Relaxed surfaces of Nb5Si3 (I4/mcm)

Miller indices refer to the conventional cell with roughly a = 10.0 Å, c = 5.1 Å. A slab's termination, or an adsorbate's site, needn't be the most stable one. Unless it was free, the lattice is the bulk crystal's, which may come from another functional.

A (001) slab (40 Nb and 24 Si atoms), relaxed in r2SCAN with the first 32 atoms held:
64
Lattice="10.0497 0 0 0 10.0497 0 0 0 23.6409" pbc="T T F"
Si 3.326 1.699 6.141
Si 8.351 3.326 6.141
Si 1.699 6.723 6.141
Si 6.723 8.351 6.141
Nb 7.809 0.714 6.334
Nb 0.714 2.241 6.334
Nb 5.739 2.784 6.334
Nb 2.784 4.311 6.334
Nb 7.266 5.739 6.334
Nb 4.311 7.266 6.334
Nb 9.336 7.809 6.334
Nb 2.241 9.336 6.334
Nb 5.025 0 7.17
Nb 0 5.025 7.17
Si 0 0 7.358
Si 5.025 5.025 7.358
Nb 2.2 0.765 8.672
Si 6.678 1.653 8.672
Nb 9.285 2.2 8.672
Nb 4.26 2.824 8.672
Si 1.653 3.372 8.672
Nb 7.225 4.26 8.672
Nb 2.824 5.79 8.672
Si 8.397 6.678 8.672
Nb 5.79 7.225 8.672
Nb 0.765 7.849 8.672
Si 3.372 8.397 8.672
Nb 7.849 9.285 8.672
Si 0 0 9.938
Nb 5.025 0 9.938
Nb 0 5.025 9.938
Si 5.025 5.025 9.938
Nb 7.847 0.77 11.203
Si 3.388 1.637 11.225
Nb 0.77 2.203 11.203
Nb 5.795 2.822 11.203
Si 8.413 3.388 11.225
Nb 2.822 4.255 11.203
Nb 7.227 5.795 11.203
Si 1.637 6.662 11.225
Nb 4.255 7.227 11.203
Nb 9.28 7.847 11.203
Si 6.662 8.413 11.225
Nb 2.203 9.28 11.203
Si 0 0 12.473
Nb 5.025 0 12.536
Nb 0 5.025 12.536
Si 5.025 5.025 12.473
Si 6.74 1.716 13.634
Si 1.716 3.309 13.634
Si 8.334 6.74 13.634
Si 3.309 8.334 13.634
Nb 2.246 0.685 13.693
Nb 9.364 2.246 13.693
Nb 4.34 2.779 13.693
Nb 7.27 4.34 13.693
Nb 2.779 5.71 13.693
Nb 5.71 7.27 13.693
Nb 0.685 7.804 13.693
Nb 7.804 9.364 13.693
Si 0 0 14.915
Si 5.025 5.025 14.915
Nb 5.025 0 14.99
Nb 0 5.025 14.99

A (001) slab (40 Nb and 24 Si atoms), relaxed in r2SCAN with the first 32 atoms held:
64
Lattice="10.0497 0 0 0 10.0497 0 0 0 23.6409" pbc="T T F"
Si 0 0 6.234
Nb 5.025 0 6.201
Nb 0 5.025 6.201
Si 5.025 5.025 6.234
Nb 2.247 0.69 7.46
Si 6.733 1.709 7.523
Nb 9.36 2.247 7.46
Nb 4.335 2.777 7.46
Si 1.709 3.316 7.523
Nb 7.272 4.335 7.46
Nb 2.777 5.714 7.46
Si 8.341 6.733 7.523
Nb 5.714 7.272 7.46
Nb 0.69 7.802 7.46
Si 3.316 8.341 7.523
Nb 7.802 9.36 7.46
Si 0 0 8.672
Nb 5.025 0 8.672
Nb 0 5.025 8.672
Si 5.025 5.025 8.672
Nb 7.849 0.765 9.938
Si 3.372 1.653 9.938
Nb 0.765 2.2 9.938
Nb 5.79 2.824 9.938
Si 8.397 3.372 9.938
Nb 2.824 4.26 9.938
Nb 7.225 5.79 9.938
Si 1.653 6.678 9.938
Nb 4.26 7.225 9.938
Nb 9.285 7.849 9.938
Si 6.678 8.397 9.938
Nb 2.2 9.285 9.938
Si 0 0 11.206
Nb 5.025 0 11.249
Nb 0 5.025 11.249
Si 5.025 5.025 11.206
Nb 2.172 0.779 12.452
Si 6.634 1.609 12.509
Nb 9.27 2.172 12.452
Nb 4.246 2.853 12.452
Si 1.609 3.416 12.509
Nb 7.197 4.246 12.452
Nb 2.853 5.804 12.452
Si 8.441 6.634 12.509
Nb 5.804 7.197 12.452
Nb 0.779 7.878 12.452
Si 3.416 8.441 12.509
Nb 7.878 9.27 12.452
Si 0 0 13.783
Si 5.025 5.025 13.783
Nb 5.025 0 14.007
Nb 0 5.025 14.007
Nb 7.814 0.708 14.806
Nb 0.708 2.235 14.806
Nb 5.733 2.789 14.806
Nb 2.789 4.317 14.806
Nb 7.26 5.733 14.806
Nb 4.317 7.26 14.806
Nb 9.342 7.814 14.806
Nb 2.235 9.342 14.806
Si 3.318 1.707 15.002
Si 8.343 3.318 15.002
Si 1.707 6.732 15.002
Si 6.732 8.343 15.002

A (001) slab with H added as an adsorbate (1 H, 40 Nb and 24 Si atoms), relaxed in r2SCAN with the first 32 atoms held:
65
Lattice="10.0497 0 0 0 10.0497 0 0 0 23.6409" pbc="T T F"
Si 3.326 1.699 6.141
Si 8.351 3.326 6.141
Si 1.699 6.723 6.141
Si 6.723 8.351 6.141
Nb 7.809 0.714 6.334
Nb 0.714 2.241 6.334
Nb 5.739 2.784 6.334
Nb 2.784 4.311 6.334
Nb 7.266 5.739 6.334
Nb 4.311 7.266 6.334
Nb 9.336 7.809 6.334
Nb 2.241 9.336 6.334
Nb 5.025 0 7.17
Nb 0 5.025 7.17
Si 0 0 7.358
Si 5.025 5.025 7.358
Nb 2.2 0.765 8.672
Si 6.678 1.653 8.672
Nb 9.285 2.2 8.672
Nb 4.26 2.824 8.672
Si 1.653 3.372 8.672
Nb 7.225 4.26 8.672
Nb 2.824 5.79 8.672
Si 8.397 6.678 8.672
Nb 5.79 7.225 8.672
Nb 0.765 7.849 8.672
Si 3.372 8.397 8.672
Nb 7.849 9.285 8.672
Si 0 0 9.938
Nb 5.025 0 9.938
Nb 0 5.025 9.938
Si 5.025 5.025 9.938
Nb 7.841 0.771 11.2
Si 3.385 1.64 11.231
Nb 0.767 2.202 11.206
Nb 5.788 2.82 11.211
Si 8.41 3.388 11.224
Nb 2.823 4.258 11.206
Nb 7.228 5.793 11.197
Si 1.637 6.664 11.224
Nb 4.253 7.233 11.2
Nb 9.282 7.846 11.197
Si 6.664 8.41 11.225
Nb 2.205 9.286 11.211
Si 5.031 5.03 12.47
Nb 10.042 5.033 12.53
Nb 5.036 10.039 12.521
Si 10.045 10.044 12.47
Si 1.698 3.327 13.621
Si 8.333 6.741 13.624
Nb 2.236 0.71 13.724
Si 6.726 1.713 13.654
Nb 9.363 2.24 13.688
Nb 4.315 2.789 13.724
Nb 7.272 4.337 13.692
Nb 2.785 5.712 13.688
Nb 5.718 7.273 13.708
Nb 0.688 7.803 13.692
Si 3.312 8.348 13.654
Nb 7.802 9.357 13.708
Si 5.029 5.031 14.916
Si 10.044 10.046 14.916
H 3.66 1.365 15.035
Nb 10.043 5.032 14.983
Nb 5.099 9.975 14.987

A (001) slab with H added as an adsorbate (1 H, 40 Nb and 24 Si atoms), relaxed in r2SCAN with the first 32 atoms held:
65
Lattice="10.0497 0 0 0 10.0497 0 0 0 23.6409" pbc="T T F"
Si 0 0 6.234
Nb 5.025 0 6.201
Nb 0 5.025 6.201
Si 5.025 5.025 6.234
Nb 2.247 0.69 7.46
Si 6.733 1.709 7.523
Nb 9.36 2.247 7.46
Nb 4.335 2.777 7.46
Si 1.709 3.316 7.523
Nb 7.272 4.335 7.46
Nb 2.777 5.714 7.46
Si 8.341 6.733 7.523
Nb 5.714 7.272 7.46
Nb 0.69 7.802 7.46
Si 3.316 8.341 7.523
Nb 7.802 9.36 7.46
Si 0 0 8.672
Nb 5.025 0 8.672
Nb 0 5.025 8.672
Si 5.025 5.025 8.672
Nb 7.849 0.765 9.938
Si 3.372 1.653 9.938
Nb 0.765 2.2 9.938
Nb 5.79 2.824 9.938
Si 8.397 3.372 9.938
Nb 2.824 4.26 9.938
Nb 7.225 5.79 9.938
Si 1.653 6.678 9.938
Nb 4.26 7.225 9.938
Nb 9.285 7.849 9.938
Si 6.678 8.397 9.938
Nb 2.2 9.285 9.938
Si 5.024 5.028 11.205
Si 0.003 10.048 11.205
Nb 0 5.024 11.253
Nb 5.023 10.047 11.261
Nb 2.18 0.778 12.447
Nb 4.242 2.858 12.448
Nb 2.848 5.806 12.447
Nb 5.803 7.205 12.447
Nb 0.781 7.873 12.447
Nb 7.883 9.266 12.448
Si 6.629 1.604 12.507
Nb 9.27 2.164 12.457
Si 1.608 3.412 12.517
Nb 7.189 4.245 12.457
Si 8.437 6.633 12.517
Si 3.418 8.443 12.506
Si 5.017 5.045 13.766
Si 0.02 10.042 13.766
Nb 10.044 5.019 14.011
Nb 5.023 10.048 14.064
Nb 7.822 0.701 14.813
Nb 0.683 2.23 14.814
Nb 5.726 2.797 14.813
Nb 2.806 4.323 14.806
Nb 7.255 5.708 14.814
Nb 4.308 7.274 14.81
Nb 9.347 7.831 14.806
Nb 2.249 9.333 14.81
Si 3.278 1.719 14.983
Si 8.332 3.307 15
Si 1.706 6.73 15.004
Si 6.744 8.303 14.983
H 6.031 1.006 15.565

A (001) slab with N added as an adsorbate (1 N, 40 Nb and 24 Si atoms), relaxed in r2SCAN with the first 32 atoms held:
65
Lattice="10.0497 0 0 0 10.0497 0 0 0 23.6409" pbc="T T F"
Si 3.326 1.699 6.141
Si 8.351 3.326 6.141
Si 1.699 6.723 6.141
Si 6.723 8.351 6.141
Nb 7.809 0.714 6.334
Nb 0.714 2.241 6.334
Nb 5.739 2.784 6.334
Nb 2.784 4.311 6.334
Nb 7.266 5.739 6.334
Nb 4.311 7.266 6.334
Nb 9.336 7.809 6.334
Nb 2.241 9.336 6.334
Nb 5.025 0 7.17
Nb 0 5.025 7.17
Si 0 0 7.358
Si 5.025 5.025 7.358
Nb 2.2 0.765 8.672
Si 6.678 1.653 8.672
Nb 9.285 2.2 8.672
Nb 4.26 2.824 8.672
Si 1.653 3.372 8.672
Nb 7.225 4.26 8.672
Nb 2.824 5.79 8.672
Si 8.397 6.678 8.672
Nb 5.79 7.225 8.672
Nb 0.765 7.849 8.672
Si 3.372 8.397 8.672
Nb 7.849 9.285 8.672
Si 0 0 9.938
Nb 5.025 0 9.938
Nb 0 5.025 9.938
Si 5.025 5.025 9.938
Nb 7.849 0.767 11.209
Nb 0.771 2.205 11.186
Nb 5.788 2.807 11.214
Si 8.408 3.383 11.22
Nb 2.82 4.254 11.186
Nb 7.226 5.791 11.21
Si 1.642 6.666 11.22
Nb 4.258 7.226 11.209
Nb 9.283 7.848 11.21
Si 6.664 8.411 11.201
Nb 2.218 9.286 11.214
Si 3.386 1.639 11.299
Si 0.028 0.008 12.466
Si 5.017 4.997 12.466
Nb 10.038 5.037 12.519
Nb 5.047 10.027 12.526
Si 1.689 3.336 13.545
Nb 5.754 7.221 13.63
Nb 7.853 9.321 13.63
Si 6.726 1.681 13.692
Nb 9.348 2.235 13.675
Nb 7.272 4.323 13.689
Nb 2.79 5.726 13.675
Si 8.356 6.718 13.669
Nb 0.702 7.802 13.689
Si 3.344 8.349 13.692
Nb 2.244 0.729 13.856
Nb 4.296 2.781 13.856
Si 5.028 5.053 14.918
Si 10.022 10.047 14.918
Nb 0.029 4.996 14.974
Nb 4.989 0.036 15.091
N 3.656 1.369 15.216

A (001) slab with N added as an adsorbate (1 N, 40 Nb and 24 Si atoms), relaxed in r2SCAN with the first 32 atoms held:
65
Lattice="10.0497 0 0 0 10.0497 0 0 0 23.6409" pbc="T T F"
Si 0 0 6.234
Nb 5.025 0 6.201
Nb 0 5.025 6.201
Si 5.025 5.025 6.234
Nb 2.247 0.69 7.46
Si 6.733 1.709 7.523
Nb 9.36 2.247 7.46
Nb 4.335 2.777 7.46
Si 1.709 3.316 7.523
Nb 7.272 4.335 7.46
Nb 2.777 5.714 7.46
Si 8.341 6.733 7.523
Nb 5.714 7.272 7.46
Nb 0.69 7.802 7.46
Si 3.316 8.341 7.523
Nb 7.802 9.36 7.46
Si 0 0 8.672
Nb 5.025 0 8.672
Nb 0 5.025 8.672
Si 5.025 5.025 8.672
Nb 7.849 0.765 9.938
Si 3.372 1.653 9.938
Nb 0.765 2.2 9.938
Nb 5.79 2.824 9.938
Si 8.397 3.372 9.938
Nb 2.824 4.26 9.938
Nb 7.225 5.79 9.938
Si 1.653 6.678 9.938
Nb 4.26 7.225 9.938
Nb 9.285 7.849 9.938
Si 6.678 8.397 9.938
Nb 2.2 9.285 9.938
Si 0 0 11.147
Si 5.025 5.025 11.217
Nb 5.025 0 11.26
Nb 0 5.025 11.26
Nb 2.183 0.783 12.439
Nb 9.266 2.183 12.439
Nb 0.783 7.866 12.439
Nb 7.866 9.266 12.439
Nb 4.254 2.852 12.474
Nb 7.198 4.254 12.474
Nb 2.852 5.796 12.474
Nb 5.796 7.198 12.474
Si 6.637 1.602 12.557
Si 1.602 3.413 12.557
Si 8.447 6.637 12.557
Si 3.413 8.447 12.557
Si 0 0 13.538
Si 5.025 5.025 13.799
Nb 5.025 0 14.036
Nb 0 5.025 14.036
Nb 5.711 2.786 14.839
Nb 2.786 4.338 14.839
Nb 7.264 5.711 14.839
Nb 4.338 7.264 14.839
Nb 7.969 0.653 14.871
Si 3.281 1.714 14.945
Nb 0.653 2.08 14.871
Si 8.336 3.281 14.945
Si 1.714 6.768 14.945
Nb 9.396 7.969 14.871
Si 6.768 8.336 14.945
Nb 2.08 9.396 14.871
N 0 0 15.442

A (101) slab (20 Nb and 12 Si atoms), relaxed in r2SCAN:
32
Lattice="7.5437 0 0 0.8496 7.4957 0 0 0 23.1353" pbc="T T F"
Nb 3.687 0.233 7.694
Si 0.562 4.921 8.021
Si 1.249 1.078 8.06
Nb 5.52 5.091 8.081
Nb 2.681 3.269 8.216
Nb 7.262 7.381 8.463
Si 5.082 2.24 8.55
Nb 2.666 6.136 9.013
Nb 7.454 2.819 9.532
Si 5.041 6.664 10.124
Nb 2.827 1.466 10.293
Nb 4.614 4.094 10.347
Si 0.454 0.365 10.439
Nb 7.448 5.593 10.623
Si 2.001 3.959 10.869
Nb 5.595 1.201 11.18
Nb 2.798 6.295 11.955
Si 6.393 3.537 12.266
Nb 0.945 1.903 12.512
Si 7.939 7.131 12.696
Nb 3.78 3.402 12.789
Nb 5.566 6.03 12.843
Si 3.353 0.832 13.011
Nb 0.939 4.677 13.603
Nb 5.728 1.36 14.122
Si 3.312 5.256 14.585
Nb 1.131 0.115 14.672
Nb 5.713 4.227 14.92
Nb 2.874 2.405 15.055
Si 7.832 2.574 15.114
Si 7.145 6.418 15.075
Nb 4.707 7.263 15.441

A (101) slab with H added as an adsorbate (1 H, 20 Nb and 12 Si atoms), relaxed in r2SCAN with the first 16 atoms held:
33
Lattice="7.5437 0 0 0.8496 7.4957 0 0 0 23.1353" pbc="T T F"
Nb 3.687 0.233 6.444
Si 1.249 1.078 6.81
Si 0.562 4.921 6.771
Nb 5.52 5.091 6.831
Nb 2.681 3.269 6.966
Nb 7.262 7.381 7.213
Si 5.082 2.24 7.3
Nb 2.666 6.136 7.763
Nb 7.454 2.819 8.282
Si 5.041 6.664 8.874
Nb 2.827 1.466 9.043
Nb 4.614 4.094 9.097
Si 0.454 0.365 9.189
Nb 7.448 5.593 9.373
Si 2.001 3.959 9.619
Nb 5.595 1.201 9.93
Nb 2.796 6.296 10.715
Si 6.392 3.533 11.015
Nb 0.946 1.9 11.265
Si 7.929 7.132 11.435
Nb 3.784 3.394 11.53
Nb 5.559 6.02 11.599
Si 3.356 0.842 11.779
Nb 0.946 4.675 12.34
Nb 5.741 1.353 12.881
Si 3.301 5.242 13.341
Nb 1.123 0.132 13.424
Nb 5.696 4.218 13.666
Nb 2.858 2.441 13.846
Si 7.821 2.599 13.846
Si 7.17 6.399 13.838
Nb 4.748 7.21 14.17
H 2.422 0.8 14.909

A (101) slab with H added as an adsorbate (1 H, 20 Nb and 12 Si atoms), relaxed in r2SCAN with the first 16 atoms held:
33
Lattice="7.5437 0 0 0.8496 7.4957 0 0 0 23.1353" pbc="T T F"
Nb 3.687 0.233 6.444
Si 1.249 1.078 6.81
Si 0.562 4.921 6.771
Nb 5.52 5.091 6.831
Nb 2.681 3.269 6.966
Nb 7.262 7.381 7.213
Si 5.082 2.24 7.3
Nb 2.666 6.136 7.763
Nb 7.454 2.819 8.282
Si 5.041 6.664 8.874
Nb 2.827 1.466 9.043
Nb 4.614 4.094 9.097
Si 0.454 0.365 9.189
Nb 7.448 5.593 9.373
Si 2.001 3.959 9.619
Nb 5.595 1.201 9.93
Nb 2.802 6.293 10.695
Si 6.396 3.535 11.011
Nb 0.948 1.901 11.265
Si 7.932 7.128 11.435
Nb 3.788 3.39 11.536
Nb 5.557 6.018 11.587
Si 3.344 0.828 11.792
Nb 0.956 4.678 12.347
Nb 5.728 1.352 12.86
Si 3.352 5.259 13.335
Nb 1.122 0.086 13.392
Nb 5.752 4.226 13.656
Si 7.139 6.415 13.809
Nb 2.861 2.417 13.867
Si 0.292 2.549 13.86
Nb 4.734 7.288 14.257
H 3.48 1.321 15.346

A (101) slab with N added as an adsorbate (1 N, 20 Nb and 12 Si atoms), relaxed in r2SCAN with the first 16 atoms held:
33
Lattice="7.5437 0 0 0.8496 7.4957 0 0 0 23.1353" pbc="T T F"
Nb 3.687 0.233 6.444
Si 1.249 1.078 6.81
Si 0.562 4.921 6.771
Nb 5.52 5.091 6.831
Nb 2.681 3.269 6.966
Nb 7.262 7.381 7.213
Si 5.082 2.24 7.3
Nb 2.666 6.136 7.763
Nb 7.454 2.819 8.282
Si 5.041 6.664 8.874
Nb 2.827 1.466 9.043
Nb 4.614 4.094 9.097
Si 0.454 0.365 9.189
Nb 7.448 5.593 9.373
Si 2.001 3.959 9.619
Nb 5.595 1.201 9.93
Nb 2.808 6.288 10.704
Si 6.397 3.513 11.03
Nb 0.944 1.894 11.272
Nb 3.78 3.394 11.499
Si 7.935 7.128 11.456
Nb 5.558 5.989 11.585
Si 3.347 0.818 11.779
Nb 0.92 4.675 12.34
Nb 5.739 1.359 12.921
Si 3.327 5.257 13.336
Nb 1.14 0.105 13.431
Nb 5.72 4.17 13.71
Nb 2.88 2.509 13.829
Si 7.154 6.366 13.82
Si 0.304 2.562 13.87
Nb 4.778 7.269 14.291
N 4.409 1.644 14.693

A (101) slab with N added as an adsorbate (1 N, 20 Nb and 12 Si atoms), relaxed in r2SCAN with the first 16 atoms held:
33
Lattice="7.5437 0 0 0.8496 7.4957 0 0 0 23.1353" pbc="T T F"
Nb 3.687 0.233 6.444
Si 1.249 1.078 6.81
Si 0.562 4.921 6.771
Nb 5.52 5.091 6.831
Nb 2.681 3.269 6.966
Nb 7.262 7.381 7.213
Si 5.082 2.24 7.3
Nb 2.666 6.136 7.763
Nb 7.454 2.819 8.282
Si 5.041 6.664 8.874
Nb 2.827 1.466 9.043
Nb 4.614 4.094 9.097
Si 0.454 0.365 9.189
Nb 7.448 5.593 9.373
Si 2.001 3.959 9.619
Nb 5.595 1.201 9.93
Nb 2.806 6.306 10.708
Si 6.388 3.509 11.012
Nb 0.963 1.899 11.264
Nb 3.78 3.376 11.52
Si 7.946 7.149 11.466
Nb 5.576 5.996 11.563
Si 3.356 0.819 11.779
Nb 0.929 4.683 12.285
Nb 5.707 1.352 12.877
Si 3.259 5.226 13.292
Nb 1.072 0.134 13.589
Nb 5.63 4.174 13.649
Si 7.771 2.66 13.732
Si 7.142 6.382 13.827
Nb 2.84 2.428 13.894
Nb 4.691 7.132 14.174
N 2.486 0.791 14.972

A (001) slab with O added as an adsorbate (40 Nb, 1 O and 24 Si atoms), relaxed in r2SCAN with the first 32 atoms held:
65
Lattice="10.0497 0 0 0 10.0497 0 0 0 23.6409" pbc="T T F"
Si 3.326 1.699 6.141
Si 8.351 3.326 6.141
Si 1.699 6.723 6.141
Si 6.723 8.351 6.141
Nb 7.809 0.714 6.334
Nb 0.714 2.241 6.334
Nb 5.739 2.784 6.334
Nb 2.784 4.311 6.334
Nb 7.266 5.739 6.334
Nb 4.311 7.266 6.334
Nb 9.336 7.809 6.334
Nb 2.241 9.336 6.334
Nb 5.025 0 7.17
Nb 0 5.025 7.17
Si 0 0 7.358
Si 5.025 5.025 7.358
Nb 2.2 0.765 8.672
Si 6.678 1.653 8.672
Nb 9.285 2.2 8.672
Nb 4.26 2.824 8.672
Si 1.653 3.372 8.672
Nb 7.225 4.26 8.672
Nb 2.824 5.79 8.672
Si 8.397 6.678 8.672
Nb 5.79 7.225 8.672
Nb 0.765 7.849 8.672
Si 3.372 8.397 8.672
Nb 7.849 9.285 8.672
Si 0 0 9.938
Nb 5.025 0 9.938
Nb 0 5.025 9.938
Si 5.025 5.025 9.938
Nb 7.847 0.773 11.194
Si 3.383 1.64 11.222
Nb 0.763 2.212 11.218
Nb 5.798 2.822 11.194
Nb 2.82 4.255 11.201
Nb 7.237 5.788 11.218
Si 1.639 6.664 11.215
Nb 4.257 7.226 11.205
Nb 9.28 7.845 11.201
Si 6.665 8.408 11.222
Nb 2.201 9.282 11.205
Si 8.409 3.384 11.279
Si 10.044 0.011 12.467
Nb 0.015 5.04 12.518
Si 5.036 5.019 12.467
Nb 5.009 10.034 12.522
Si 6.711 1.686 13.554
Nb 2.238 0.694 13.688
Nb 4.332 2.786 13.684
Si 1.714 3.337 13.677
Nb 2.805 5.738 13.662
Si 8.362 6.738 13.678
Nb 5.719 7.263 13.689
Nb 0.714 7.83 13.662
Si 3.321 8.345 13.656
Nb 7.811 9.356 13.685
Nb 9.332 2.253 13.814
Nb 7.278 4.307 13.814
Si 5.007 5.02 14.915
Si 10.045 10.031 14.915
Nb 5.047 0.019 14.974
Nb 10.027 5 15.024
O 8.644 3.62 15.251

A (001) slab with O added as an adsorbate (40 Nb, 1 O and 24 Si atoms), relaxed in r2SCAN with the first 32 atoms held:
65
Lattice="10.0497 0 0 0 10.0497 0 0 0 23.6409" pbc="T T F"
Si 0 0 6.234
Nb 5.025 0 6.201
Nb 0 5.025 6.201
Si 5.025 5.025 6.234
Nb 2.247 0.69 7.46
Si 6.733 1.709 7.523
Nb 9.36 2.247 7.46
Nb 4.335 2.777 7.46
Si 1.709 3.316 7.523
Nb 7.272 4.335 7.46
Nb 2.777 5.714 7.46
Si 8.341 6.733 7.523
Nb 5.714 7.272 7.46
Nb 0.69 7.802 7.46
Si 3.316 8.341 7.523
Nb 7.802 9.36 7.46
Si 0 0 8.672
Nb 5.025 0 8.672
Nb 0 5.025 8.672
Si 5.025 5.025 8.672
Nb 7.849 0.765 9.938
Si 3.372 1.653 9.938
Nb 0.765 2.2 9.938
Nb 5.79 2.824 9.938
Si 8.397 3.372 9.938
Nb 2.824 4.26 9.938
Nb 7.225 5.79 9.938
Si 1.653 6.678 9.938
Nb 4.26 7.225 9.938
Nb 9.285 7.849 9.938
Si 6.678 8.397 9.938
Nb 2.2 9.285 9.938
Si 5.02 5.023 11.202
Si 10.048 10.045 11.202
Nb 5.032 0.008 11.282
Nb 10.048 5.024 11.252
Nb 2.194 0.776 12.43
Nb 9.274 2.175 12.44
Nb 7.199 4.25 12.44
Nb 2.847 5.807 12.444
Nb 5.801 7.218 12.43
Nb 0.782 7.872 12.444
Si 6.65 1.625 12.537
Nb 4.243 2.851 12.465
Si 1.611 3.413 12.52
Si 8.438 6.636 12.52
Si 3.416 8.441 12.499
Nb 7.876 9.268 12.465
Si 5.022 5.037 13.738
Si 0.012 10.047 13.738
Nb 0.003 5.028 14.006
Nb 5.013 10.038 14.126
Nb 0.659 2.222 14.803
Nb 2.826 4.324 14.809
Nb 7.247 5.683 14.803
Nb 4.3 7.268 14.801
Nb 9.349 7.85 14.809
Nb 2.243 9.325 14.801
Nb 7.825 0.708 14.884
Si 3.207 1.72 14.936
Nb 5.733 2.8 14.884
Si 8.344 3.319 14.932
Si 6.745 8.231 14.936
Si 1.702 6.727 15.005
O 6.045 1.021 15.736

A (101) slab with O added as an adsorbate (20 Nb, 1 O and 12 Si atoms), relaxed in r2SCAN with the first 16 atoms held:
33
Lattice="7.5437 0 0 0.8496 7.4957 0 0 0 23.1353" pbc="T T F"
Nb 3.687 0.233 6.444
Si 1.249 1.078 6.81
Si 0.562 4.921 6.771
Nb 5.52 5.091 6.831
Nb 2.681 3.269 6.966
Nb 7.262 7.381 7.213
Si 5.082 2.24 7.3
Nb 2.666 6.136 7.763
Nb 7.454 2.819 8.282
Si 5.041 6.664 8.874
Nb 2.827 1.466 9.043
Nb 4.614 4.094 9.097
Si 0.454 0.365 9.189
Nb 7.448 5.593 9.373
Si 2.001 3.959 9.619
Nb 5.595 1.201 9.93
Nb 2.801 6.304 10.716
Si 6.393 3.519 11.007
Nb 0.955 1.899 11.271
Nb 3.782 3.374 11.527
Si 7.943 7.142 11.46
Nb 5.569 6.005 11.567
Si 3.346 0.82 11.796
Nb 0.935 4.675 12.31
Nb 5.721 1.352 12.874
Si 3.273 5.226 13.303
Nb 1.098 0.149 13.559
Nb 5.644 4.19 13.649
Si 7.778 2.651 13.776
Si 7.145 6.392 13.818
Nb 2.835 2.427 13.87
Nb 4.694 7.16 14.179
O 2.48 0.773 15.064

A (101) slab with O added as an adsorbate (20 Nb, 1 O and 12 Si atoms), relaxed in r2SCAN with the first 16 atoms held:
33
Lattice="7.5437 0 0 0.8496 7.4957 0 0 0 23.1353" pbc="T T F"
Nb 3.687 0.233 6.444
Si 1.249 1.078 6.81
Si 0.562 4.921 6.771
Nb 5.52 5.091 6.831
Nb 2.681 3.269 6.966
Nb 7.262 7.381 7.213
Si 5.082 2.24 7.3
Nb 2.666 6.136 7.763
Nb 7.454 2.819 8.282
Si 5.041 6.664 8.874
Nb 2.827 1.466 9.043
Nb 4.614 4.094 9.097
Si 0.454 0.365 9.189
Nb 7.448 5.593 9.373
Si 2.001 3.959 9.619
Nb 5.595 1.201 9.93
Nb 2.8 6.294 10.713
Si 6.404 3.511 11.024
Nb 0.955 1.89 11.277
Si 7.932 7.134 11.448
Nb 3.778 3.389 11.513
Nb 5.569 5.993 11.587
Si 3.36 0.819 11.744
Nb 0.916 4.685 12.342
Nb 5.73 1.353 12.914
Si 3.309 5.237 13.338
Nb 1.127 0.104 13.422
Nb 5.727 4.219 13.685
Nb 2.863 2.441 13.8
Si 7.155 6.378 13.833
Si 0.299 2.581 13.855
Nb 4.743 7.239 14.196
O 4.422 1.62 14.754

A (001) slab with Cl added as an adsorbate (1 Cl, 40 Nb and 24 Si atoms), relaxed in r2SCAN with the first 32 atoms held:
65
Lattice="10.0497 0 0 0 10.0497 0 0 0 23.6409" pbc="T T F"
Si 3.326 1.699 6.141
Si 8.351 3.326 6.141
Si 1.699 6.723 6.141
Si 6.723 8.351 6.141
Nb 7.809 0.714 6.334
Nb 0.714 2.241 6.334
Nb 5.739 2.784 6.334
Nb 2.784 4.311 6.334
Nb 7.266 5.739 6.334
Nb 4.311 7.266 6.334
Nb 9.336 7.809 6.334
Nb 2.241 9.336 6.334
Nb 5.025 0 7.17
Nb 0 5.025 7.17
Si 0 0 7.358
Si 5.025 5.025 7.358
Nb 2.2 0.765 8.672
Si 6.678 1.653 8.672
Nb 9.285 2.2 8.672
Nb 4.26 2.824 8.672
Si 1.653 3.372 8.672
Nb 7.225 4.26 8.672
Nb 2.824 5.79 8.672
Si 8.397 6.678 8.672
Nb 5.79 7.225 8.672
Nb 0.765 7.849 8.672
Si 3.372 8.397 8.672
Nb 7.849 9.285 8.672
Si 0 0 9.938
Nb 5.025 0 9.938
Nb 0 5.025 9.938
Si 5.025 5.025 9.938
Nb 7.843 0.762 11.218
Si 3.389 1.636 11.224
Nb 0.766 2.198 11.201
Nb 5.8 2.814 11.195
Si 8.413 3.385 11.224
Nb 2.827 4.258 11.201
Nb 7.228 5.793 11.2
Si 1.64 6.661 11.224
Nb 4.263 7.232 11.218
Nb 9.281 7.846 11.2
Si 6.671 8.403 11.238
Nb 2.211 9.275 11.195
Si 0 0.002 12.474
Nb 5.017 0.007 12.528
Nb 0.012 5.013 12.525
Si 5.023 5.026 12.474
Si 1.706 3.319 13.642
Si 8.352 6.722 13.577
Nb 2.234 0.711 13.707
Si 6.726 1.712 13.65
Nb 9.356 2.251 13.688
Nb 4.314 2.791 13.707
Nb 7.267 4.336 13.685
Nb 2.774 5.718 13.689
Nb 5.724 7.242 13.747
Nb 0.689 7.808 13.685
Si 3.313 8.348 13.65
Nb 7.833 9.351 13.747
Si 0.018 0.006 14.919
Si 5.019 5.007 14.919
Nb 4.868 0.157 14.991
Nb 10.035 5.047 14.976
Cl 6.526 8.549 15.941
